Relaxed structures: Ca4Au5Si3

In Ca4Au5Si3, one Si atom in 9 (site 3 of 3) was replaced by Ge, Sn or Sb. All runs used one cell of 36 atoms, in which the atoms and the lattice relaxed.

Ca4Au5Si3 (Cm), relaxed in r2SCAN+D3(BJ):
{"group": "Cm", "cell": {"a": 10.447, "b": 4.426, "c": 10.504, "beta": 94.18}, "sites": [["Au", "2a", 0.0164, 0.5, 0.806], ["Au", "2a", 0.0901, 0.5, 0.2], ["Au", "2a", 0.1064, 0, 0.6804], ["Au", "2a", 0.2799, 0, 0.9223], ["Au", "2a", 0.3093, 0.5, 0.4145], ["Ca", "2a", 0.0088, 0.5, 0.4995], ["Ca", "2a", 0.3032, 0, 0.2041], ["Ca", "2a", 0.3075, 0.5, 0.7094], ["Ca", "2a", 0.4974, 0.5, 0.9984], ["Si", "2a", 0.0251, 0, 0.3023], ["Si", "2a", 0.2017, 0.5, 0.9934], ["Si", "2a", 0.2074, 0, 0.4724]]}

Ca4Au5Si3 (Cm), relaxed in HSE06:
{"group": "Cm", "cell": {"a": 10.547, "b": 4.475, "c": 10.604, "beta": 93.92}, "sites": [["Au", "2a", 0.0186, 0.5, 0.8083], ["Au", "2a", 0.0906, 0.5, 0.2], ["Au", "2a", 0.1051, 0, 0.6798], ["Au", "2a", 0.2786, 0, 0.9222], ["Au", "2a", 0.3088, 0.5, 0.4143], ["Ca", "2a", 0.0088, 0.5, 0.4977], ["Ca", "2a", 0.3031, 0, 0.2044], ["Ca", "2a", 0.3067, 0.5, 0.7102], ["Ca", "2a", 0.498, 0.5, 0.9991], ["Si", "2a", 0.0262, 0, 0.3026], ["Si", "2a", 0.2022, 0.5, 0.9923], ["Si", "2a", 0.2067, 0, 0.4717]]}

Ge substituting for Si (site 3 of 3) in Ca4Au5Si3 (Cm), 1 in 9, relaxed in r2SCAN:
36
Lattice="-5.2714 -6.6916 -0.0077 5.2714 -6.6916 0.0077 -0.7569 0 10.5627" pbc="T T T"
Au 0.835 -11.079 2.072
Au 0.796 -6.692 2.111
Au 0.835 -2.304 2.072
Ca 3.055 -8.903 2.167
Ca -2.237 -6.692 2.162
Ca 3.055 -4.48 2.167
Si 0.037 -8.917 3.199
Ge -5.24 -6.692 3.172
Si 0.037 -4.466 3.199
Au -2.324 -8.924 4.377
Au 2.86 -6.692 4.435
Au -2.324 -4.46 4.377
Si 1.814 -8.938 4.997
Si -3.415 -6.692 5.016
Si 1.814 -4.445 4.997
Ca -0.292 -11.164 5.273
Ca -0.286 -6.692 5.283
Ca -0.292 -2.219 5.273
Au 0.591 -8.93 7.188
Au -4.673 -6.692 7.182
Au 0.591 -4.453 7.188
Ca -2.579 -8.923 7.496
Ca 2.687 -6.692 7.521
Ca -2.579 -4.46 7.496
Au -0.438 -11.156 8.515
Au -0.43 -6.692 8.513
Au -0.438 -2.227 8.515
Au -3.01 -6.692 9.748
Au 2.26 -8.92 9.756
Au 2.26 -4.463 9.756
Si -3.888 -8.924 10.463
Ca -0.769 -8.914 10.53
Si 1.384 -6.692 10.497
Ca 4.508 -6.692 10.545
Si -3.888 -4.459 10.463
Ca -0.769 -4.47 10.53

Ge substituting for Si (site 3 of 3) in Ca4Au5Si3 (Cm), 1 in 9, relaxed in PBEsol:
36
Lattice="-5.2182 -6.6433 -0.0017 5.2182 -6.6433 0.0017 -0.7612 0 10.4674" pbc="T T T"
Au 0.83 -11.005 2.076
Ca 3.018 -8.841 2.132
Ca -2.22 -6.643 2.133
Au 0.793 -6.643 2.11
Ca 3.018 -4.446 2.132
Au 0.83 -2.282 2.076
Ge -5.209 -6.643 3.149
Si 0.012 -8.851 3.168
Si 0.012 -4.435 3.168
Au -2.326 -8.859 4.317
Au -2.326 -4.428 4.317
Au 2.815 -6.643 4.364
Si 1.791 -8.873 4.953
Si -3.385 -6.643 4.979
Si 1.791 -4.414 4.953
Ca -0.293 -11.08 5.232
Ca -0.288 -6.643 5.241
Ca -0.293 -2.206 5.232
Au 0.612 -8.864 7.144
Au -4.602 -6.643 7.144
Au 0.612 -4.422 7.144
Ca -2.53 -8.858 7.417
Ca 2.683 -6.643 7.432
Ca -2.53 -4.429 7.417
Au -0.432 -11.074 8.447
Au -0.422 -6.643 8.448
Au -0.432 -2.212 8.447
Au 2.219 -8.855 9.636
Au -2.997 -6.643 9.636
Au 2.219 -4.431 9.636
Si -3.879 -8.86 10.373
Si 1.338 -6.643 10.399
Si -3.879 -4.427 10.373
Ca -0.794 -8.851 10.45
Ca 4.431 -6.643 10.455
Ca -0.794 -4.436 10.45

Ge substituting for Si (site 3 of 3) in Ca4Au5Si3 (Cm), 1 in 9, relaxed in r2SCAN+D3(BJ):
36
Lattice="-5.2317 -6.6518 0.0034 5.2317 -6.6518 -0.0034 -0.7732 0 10.4824" pbc="T T T"
Au 0.822 -11.016 2.059
Ca 3.027 -8.851 2.141
Ca -2.225 -6.652 2.146
Au 0.784 -6.652 2.095
Ca 3.027 -4.453 2.141
Au 0.822 -2.287 2.059
Si 0.022 -8.863 3.172
Ge -5.216 -6.652 3.157
Si 0.022 -4.44 3.172
Au -2.317 -8.87 4.345
Au -2.317 -4.433 4.345
Au 2.833 -6.652 4.39
Si 1.792 -8.884 4.956
Si -3.399 -6.652 4.985
Si 1.792 -4.419 4.956
Ca -0.301 -11.097 5.235
Ca -0.296 -6.652 5.244
Ca -0.301 -2.207 5.235
Au 0.579 -8.876 7.135
Au -4.644 -6.652 7.141
Au 0.579 -4.427 7.135
Ca -2.564 -8.871 7.436
Ca 2.662 -6.652 7.449
Ca -2.564 -4.433 7.436
Au -0.452 -11.09 8.449
Au -0.447 -6.652 8.446
Au -0.452 -2.214 8.449
Au 2.223 -8.867 9.667
Au -3.007 -6.652 9.671
Au 2.223 -4.437 9.667
Si -3.88 -8.871 10.397
Si 1.35 -6.652 10.417
Si -3.88 -4.433 10.397
Ca -0.793 -8.861 10.457
Ca 4.445 -6.652 10.461
Ca -0.793 -4.442 10.457

Ge substituting for Si (site 3 of 3) in Ca4Au5Si3 (Cm), 1 in 9, relaxed in HSE06:
36
Lattice="-5.2813 -6.7266 -0.0098 5.2813 -6.7266 0.0098 -0.754 0 10.5853" pbc="T T T"
Au 0.836 -11.143 2.082
Au 0.802 -6.727 2.119
Au 0.836 -2.31 2.082
Ca 3.058 -8.953 2.172
Ca -2.24 -6.727 2.166
Ca 3.058 -4.5 2.172
Si 0.042 -8.964 3.207
Ge -5.245 -6.727 3.178
Si 0.042 -4.49 3.207
Au -2.333 -8.97 4.382
Au 2.868 -6.727 4.436
Au -2.333 -4.483 4.382
Si 1.816 -8.983 5.002
Si -3.425 -6.727 5.022
Si 1.816 -4.47 5.002
Ca -0.289 -11.218 5.271
Ca -0.284 -6.727 5.278
Ca -0.289 -2.235 5.271
Au 0.592 -8.975 7.203
Au -4.686 -6.727 7.196
Au 0.592 -4.478 7.203
Ca -2.579 -8.969 7.512
Ca 2.698 -6.727 7.537
Ca -2.579 -4.484 7.512
Au -0.414 -11.212 8.557
Au -0.405 -6.727 8.556
Au -0.414 -2.241 8.557
Au 2.253 -8.967 9.768
Au -3.025 -6.727 9.76
Au 2.253 -4.487 9.768
Si -3.886 -8.97 10.478
Si 1.395 -6.727 10.513
Si -3.886 -4.483 10.478
Ca -0.77 -8.96 10.566
Ca 4.518 -6.727 10.579
Ca -0.77 -4.493 10.566

Sn substituting for Si (site 3 of 3) in Ca4Au5Si3 (Cm), 1 in 9, relaxed in r2SCAN:
36
Lattice="-5.2948 -6.7212 -0.0109 5.2948 -6.7212 0.0109 -0.7539 0 10.6034" pbc="T T T"
Au 0.856 -11.061 2.025
Au 0.856 -2.381 2.025
Au 0.811 -6.721 2.118
Ca 3.059 -8.964 2.166
Ca -2.212 -6.721 2.177
Ca 3.059 -4.479 2.166
Si 0.037 -8.951 3.212
Sn -5.294 -6.721 3.156
Si 0.037 -4.491 3.212
Au -2.332 -8.967 4.402
Au -2.332 -4.475 4.402
Au 2.805 -6.721 4.487
Si 1.81 -8.985 5.02
Si 1.81 -4.457 5.02
Si -3.372 -6.721 5.117
Ca -0.307 -11.178 5.346
Ca -0.283 -6.721 5.312
Ca -0.307 -2.264 5.346
Au 0.599 -8.961 7.224
Au -4.706 -6.721 7.236
Au 0.599 -4.481 7.224
Ca -2.593 -8.951 7.532
Ca -2.593 -4.491 7.532
Ca 2.692 -6.721 7.554
Au -0.438 -11.189 8.54
Au -0.425 -6.721 8.545
Au -0.438 -2.254 8.54
Au 2.282 -8.955 9.788
Au -3.002 -6.721 9.799
Au 2.282 -4.488 9.788
Si -3.886 -8.968 10.476
Ca -6.037 -6.721 10.494
Si 1.412 -6.721 10.542
Si -3.886 -4.474 10.476
Ca -0.757 -8.936 10.554
Ca -0.757 -4.506 10.554

Sn substituting for Si (site 3 of 3) in Ca4Au5Si3 (Cm), 1 in 9, relaxed in PBEsol:
36
Lattice="-5.2404 -6.6736 -0.0044 5.2404 -6.6736 0.0044 -0.7589 0 10.5011" pbc="T T T"
Au 0.856 -10.985 2.029
Au 0.856 -2.362 2.029
Ca 3.024 -8.895 2.128
Ca -2.199 -6.674 2.145
Au 0.804 -6.674 2.115
Ca 3.024 -4.452 2.128
Sn -5.257 -6.674 3.135
Si 0.009 -8.885 3.179
Si 0.009 -4.462 3.179
Au -2.337 -8.902 4.335
Au -2.337 -4.445 4.335
Au 2.751 -6.674 4.415
Si 1.785 -8.923 4.972
Si 1.785 -4.424 4.972
Si -3.34 -6.674 5.079
Ca -0.308 -11.097 5.3
Ca -0.287 -6.674 5.269
Ca -0.308 -2.25 5.3
Au 0.619 -8.897 7.176
Au -4.633 -6.674 7.197
Au 0.619 -4.45 7.176
Ca -2.544 -8.889 7.447
Ca -2.544 -4.459 7.447
Ca 2.688 -6.674 7.459
Au -0.432 -11.109 8.469
Au -0.413 -6.674 8.478
Au -0.432 -2.239 8.469
Au 2.24 -8.891 9.662
Au -2.988 -6.674 9.677
Au 2.24 -4.456 9.662
Si -3.877 -8.905 10.376
Si 1.365 -6.674 10.436
Ca 4.473 -6.674 10.419
Si -3.877 -4.442 10.376
Ca -0.783 -8.875 10.469
Ca -0.783 -4.472 10.469

Sn substituting for Si (site 3 of 3) in Ca4Au5Si3 (Cm), 1 in 9, relaxed in r2SCAN+D3(BJ):
36
Lattice="-5.254 -6.6834 0.0026 5.254 -6.6834 -0.0026 -0.775 0 10.5226" pbc="T T T"
Au 0.842 -11.002 2.012
Au 0.842 -2.365 2.012
Ca 3.029 -8.913 2.139
Au 0.796 -6.683 2.101
Ca 3.029 -4.454 2.139
Ca -2.204 -6.683 2.161
Sn -5.267 -6.683 3.144
Si 0.019 -8.9 3.185
Si 0.019 -4.467 3.185
Au -2.327 -8.916 4.369
Au 2.774 -6.683 4.442
Au -2.327 -4.451 4.369
Si 1.785 -8.936 4.979
Si 1.785 -4.431 4.979
Si -3.356 -6.683 5.089
Ca -0.319 -11.117 5.306
Ca -0.294 -6.683 5.274
Ca -0.319 -2.25 5.306
Au 0.585 -8.911 7.172
Au -4.681 -6.683 7.197
Au 0.585 -4.456 7.172
Ca -2.581 -8.902 7.471
Ca 2.664 -6.683 7.481
Ca -2.581 -4.465 7.471
Au -0.459 -11.126 8.474
Au -0.444 -6.683 8.479
Au -0.459 -2.241 8.474
Au 2.24 -8.904 9.699
Au -3.002 -6.683 9.721
Au 2.24 -4.462 9.699
Si -3.883 -8.917 10.408
Ca 4.484 -6.683 10.428
Si -3.883 -4.45 10.408
Ca -0.785 -8.886 10.48
Si 1.374 -6.683 10.461
Ca -0.785 -4.481 10.48

Sn substituting for Si (site 3 of 3) in Ca4Au5Si3 (Cm), 1 in 9, relaxed in HSE06:
36
Lattice="-5.3045 -6.7567 -0.0128 5.3045 -6.7567 0.0128 -0.7515 0 10.6245" pbc="T T T"
Au 0.858 -11.125 2.033
Au 0.858 -2.388 2.033
Au 0.816 -6.757 2.126
Ca 3.063 -9.01 2.173
Ca -2.215 -6.757 2.181
Ca 3.063 -4.503 2.173
Si 0.041 -8.999 3.219
Sn -5.295 -6.757 3.165
Si 0.041 -4.515 3.219
Au -2.343 -9.013 4.406
Au -2.343 -4.5 4.406
Au 2.811 -6.757 4.486
Si 1.81 -9.031 5.023
Si 1.81 -4.483 5.023
Si -3.382 -6.757 5.125
Ca -0.304 -11.233 5.342
Ca -0.281 -6.757 5.306
Ca -0.304 -2.281 5.342
Au 0.6 -9.008 7.237
Au 0.6 -4.506 7.237
Au -4.719 -6.757 7.252
Ca -2.593 -8.997 7.546
Ca -2.593 -4.516 7.546
Ca 2.703 -6.757 7.567
Au -0.414 -11.245 8.582
Au -0.398 -6.757 8.587
Au -0.414 -2.269 8.582
Au 2.275 -9.002 9.8
Au -3.017 -6.757 9.809
Au 2.275 -4.512 9.8
Si -3.885 -9.015 10.489
Ca -6.049 -6.757 10.524
Si -3.885 -4.498 10.489
Ca -0.759 -8.983 10.589
Si 1.422 -6.757 10.555
Ca -0.759 -4.531 10.589

Sb substituting for Si (site 3 of 3) in Ca4Au5Si3 (Cm), 1 in 9, relaxed in r2SCAN:
36
Lattice="-5.3048 -6.715 0.0044 5.3048 -6.715 -0.0044 -0.7861 0 10.6072" pbc="T T T"
Au 0.873 -11.012 2.017
Au 0.873 -2.418 2.017
Au 0.804 -6.715 2.122
Ca 3.057 -8.952 2.157
Ca -2.219 -6.715 2.173
Ca 3.057 -4.478 2.157
Si 0.022 -8.937 3.221
Sb -5.33 -6.715 3.165
Si 0.022 -4.493 3.221
Au -2.344 -8.956 4.399
Au -2.344 -4.474 4.399
Au 2.749 -6.715 4.507
Si 1.802 -8.991 5.023
Si 1.802 -4.439 5.023
Si -3.388 -6.715 5.114
Ca -0.285 -6.715 5.313
Ca -0.323 -11.167 5.357
Ca -0.323 -2.263 5.357
Au 0.577 -8.956 7.225
Au -4.725 -6.715 7.233
Au 0.577 -4.474 7.225
Ca -2.624 -8.96 7.55
Ca -2.624 -4.47 7.55
Ca 2.671 -6.715 7.574
Au -0.472 -11.187 8.528
Au -0.48 -6.715 8.51
Au -0.472 -2.243 8.528
Au 2.273 -8.949 9.802
Au -3.035 -6.715 9.812
Au 2.273 -4.481 9.802
Si -3.924 -8.955 10.491
Ca -0.78 -8.924 10.54
Ca -6.076 -6.715 10.508
Si -3.924 -4.475 10.491
Ca -0.78 -4.506 10.54
Si 1.385 -6.715 10.553

Sb substituting for Si (site 3 of 3) in Ca4Au5Si3 (Cm), 1 in 9, relaxed in PBEsol:
36
Lattice="-5.2463 -6.6654 0.0127 5.2463 -6.6654 -0.0127 -0.794 0 10.5025" pbc="T T T"
Au 0.865 -10.946 2.026
Au 0.865 -2.384 2.026
Ca 3.015 -8.885 2.12
Ca -2.206 -6.665 2.144
Au 0.795 -6.665 2.115
Ca 3.015 -4.446 2.12
Sb -5.293 -6.665 3.142
Si -0.005 -8.869 3.186
Si -0.005 -4.461 3.186
Au -2.348 -8.889 4.334
Au -2.348 -4.442 4.334
Au 2.709 -6.665 4.423
Si 1.776 -8.923 4.975
Si 1.776 -4.408 4.975
Si -3.354 -6.665 5.078
Ca -0.32 -11.081 5.306
Ca -0.287 -6.665 5.266
Ca -0.32 -2.25 5.306
Au 0.597 -8.888 7.177
Au -4.653 -6.665 7.194
Au 0.597 -4.442 7.177
Ca -2.573 -8.891 7.461
Ca 2.666 -6.665 7.469
Ca -2.573 -4.44 7.461
Au -0.467 -11.103 8.456
Au -0.462 -6.665 8.453
Au -0.467 -2.228 8.456
Au 2.221 -8.883 9.669
Au -3.025 -6.665 9.687
Au 2.221 -4.448 9.669
Si -3.919 -8.89 10.391
Si 1.327 -6.665 10.435
Ca 4.444 -6.665 10.4
Si -3.919 -4.441 10.391
Ca -0.814 -8.864 10.458
Ca -0.814 -4.467 10.458

Sb substituting for Si (site 3 of 3) in Ca4Au5Si3 (Cm), 1 in 9, relaxed in r2SCAN+D3(BJ):
36
Lattice="-5.26 -6.6783 0.0204 5.26 -6.6783 -0.0204 -0.8114 0 10.5212" pbc="T T T"
Au 0.853 -10.959 2.004
Au 0.853 -2.397 2.004
Ca 3.022 -8.905 2.129
Au 0.787 -6.678 2.102
Ca 3.022 -4.452 2.129
Ca -2.21 -6.678 2.159
Si 0.004 -8.888 3.191
Sb -5.302 -6.678 3.152
Si 0.004 -4.469 3.191
Au -2.34 -8.906 4.367
Au -2.34 -4.451 4.367
Au 2.721 -6.678 4.456
Si 1.775 -8.942 4.979
Si 1.775 -4.415 4.979
Si -3.372 -6.678 5.087
Ca -0.335 -11.106 5.313
Ca -0.296 -6.678 5.27
Ca -0.335 -2.251 5.313
Au 0.561 -8.906 7.17
Au -4.701 -6.678 7.193
Au 0.561 -4.45 7.17
Ca -2.613 -8.909 7.486
Ca 2.638 -6.678 7.494
Ca -2.613 -4.447 7.486
Au -0.498 -6.678 8.444
Au -0.496 -11.124 8.458
Au -0.496 -2.232 8.458
Au 2.224 -8.9 9.706
Au -3.038 -6.678 9.73
Au 2.224 -4.456 9.706
Si -3.925 -8.906 10.419
Si -3.925 -4.451 10.419
Ca -0.803 0 10.424
Ca -0.814 -8.876 10.463
Si 1.34 -6.678 10.462
Ca -0.814 -4.481 10.463

Sb substituting for Si (site 3 of 3) in Ca4Au5Si3 (Cm), 1 in 9, relaxed in HSE06:
36
Lattice="-5.3133 -6.746 0.0045 5.3133 -6.746 -0.0045 -0.7875 0 10.6265" pbc="T T T"
Au 0.864 -11.074 2.029
Au 0.864 -2.418 2.029
Au 0.806 -6.746 2.129
Ca 3.054 -8.996 2.164
Ca -2.223 -6.746 2.178
Ca 3.054 -4.496 2.164
Si 0.027 -8.979 3.225
Sb -5.33 -6.746 3.177
Si 0.027 -4.513 3.225
Au -2.355 -8.996 4.405
Au -2.355 -4.496 4.405
Au 2.76 -6.746 4.501
Si 1.804 -9.029 5.024
Si 1.804 -4.463 5.024
Si -3.397 -6.746 5.121
Ca -0.282 -6.746 5.304
Ca -0.318 -11.212 5.351
Ca -0.318 -2.28 5.351
Au 0.584 -8.996 7.236
Au -4.736 -6.746 7.246
Au 0.584 -4.496 7.236
Ca -2.625 -8.999 7.566
Ca 2.683 -6.746 7.585
Ca -2.625 -4.493 7.566
Au -0.458 -6.746 8.547
Au -0.457 -11.235 8.561
Au -0.457 -2.257 8.561
Au 2.262 -8.99 9.813
Au -3.054 -6.746 9.821
Au 2.262 -4.502 9.813
Si -3.93 -8.997 10.509
Ca -6.089 -6.746 10.536
Si -3.93 -4.495 10.509
Ca -0.788 -8.966 10.574
Si 1.385 -6.746 10.561
Ca -0.788 -4.526 10.574
